Relaxed crystal structures

AlHfBO5 (C2/c), relaxed in r2SCAN:
{"group": "C2/c", "cell": {"a": 6.056, "b": 8.006, "c": 6.329, "beta": 111.82}, "sites": [["Hf", "4e", 0, 0.1631, 0.25], ["Al", "4b", 0.5, 0, 0.5], ["B", "4e", 0, 0.1738, 0.75], ["O", "4e", 0.5, 0.0877, 0.75], ["O", "8f", 0.1672, 0.06, 0.9214], ["O", "8f", 0.3867, 0.2212, 0.3741]]}

AlHfBO5 (P-1), relaxed in r2SCAN:
{"group": "P-1", "cell": {"a": 4.93, "b": 5.054, "c": 6.49, "alpha": 104.38, "beta": 101.2, "gamma": 106.22}, "sites": [["Hf", "2i", 0.8629, 0.1925, 0.201], ["Al", "1h", 0.5, 0.5, 0.5], ["Al", "1e", 0.5, 0.5, 0], ["B", "2i", 0.8035, 0.1617, 0.7432], ["O", "2i", 0.3942, 0.5699, 0.7504], ["O", "2i", 0.0838, 0.2465, 0.9455], ["O", "2i", 0.7903, 0.8805, 0.6115], ["O", "2i", 0.1841, 0.627, 0.3746], ["O", "2i", 0.4301, 0.8495, 0.1391]]}

HfB2O5 (Pmn21), relaxed in r2SCAN:
{"group": "Pmn2_1", "cell": {"a": 6.659, "b": 5.358, "c": 4.104}, "sites": [["Hf", "2a", 0, 0.611, 0.262], ["B", "4b", 0.2935, -0.1396, 0.7903], ["O", "4b", 0.1953, 0.9095, 1.104], ["O", "2a", 0, 0.2306, 0.3533], ["O", "4b", 0.3056, 0.3525, 1.1481]]}

HfB2O5 (P21), relaxed in r2SCAN:
{"group": "P2_1", "cell": {"a": 5.406, "b": 4.025, "c": 6.643, "beta": 84.43}, "sites": [["Hf", "2a", 0.6115, 0.262, 0.7614], ["B", "2a", 0.8669, 0.7272, 0.0635], ["B", "2a", 0.8561, 0.8555, 0.4738], ["O", "2a", 0.9149, 0.0199, 0.9274], ["O", "2a", 0.8996, 0.2017, 0.5272], ["O", "2a", 0.2333, 0.3402, 0.7285], ["O", "2a", 0.349, 0.0536, -0.0057], ["O", "2a", 0.3462, 0.2492, 0.3781]]}

HfB2O5 (Fdd2), relaxed in r2SCAN:
{"group": "Fdd2", "cell": {"a": 13.082, "b": 7.066, "c": 5.862}, "sites": [["Hf", "8a", 0, 0, 0.39], ["B", "16b", 0.0889, 0.9563, 0.8534], ["O", "8a", 0, 0, -0.0137], ["O", "16b", 0.0787, 0.7473, 0.7716], ["O", "16b", 0.1007, 0.0653, 0.6477]]}

HfB2O5 (P1), relaxed in r2SCAN:
{"group": "P1", "cell": {"a": 4.171, "b": 3.932, "c": 5.119, "alpha": 108.16, "beta": 103.03, "gamma": 67.86}, "sites": [["Hf", "1a", 0.15, 0.88, 0.475], ["B", "1a", 0.5753, 1.0471, 0.1031], ["B", "1a", 0.1846, 0.6513, 0.9173], ["O", "1a", -0.0759, 0.0036, 0.062], ["O", "1a", 0.3313, 0.4384, 0.1276], ["O", "1a", 0.4347, 0.8012, 0.8633], ["O", "1a", 0.6166, 0.9609, 0.3691], ["O", "1a", 0.0728, 0.4596, 0.6435]]}

BeHfSiO5 (P1), relaxed in r2SCAN:
{"group": "P1", "cell": {"a": 4.686, "b": 4.023, "c": 5.3, "alpha": 109.78, "beta": 103.66, "gamma": 69.57}, "sites": [["Hf", "1a", 0.15, 0.88, 0.475], ["Si", "1a", 0.6089, 0.0671, 0.1057], ["Be", "1a", 0.2028, 0.6534, 0.9064], ["O", "1a", 0.9535, 0.018, 0.0637], ["O", "1a", 0.3626, 0.4773, 0.154], ["O", "1a", 0.442, 0.8231, 0.8394], ["O", "1a", 0.6828, 0.9554, 0.3871], ["O", "1a", 0.1116, 0.4279, 0.6097]]}
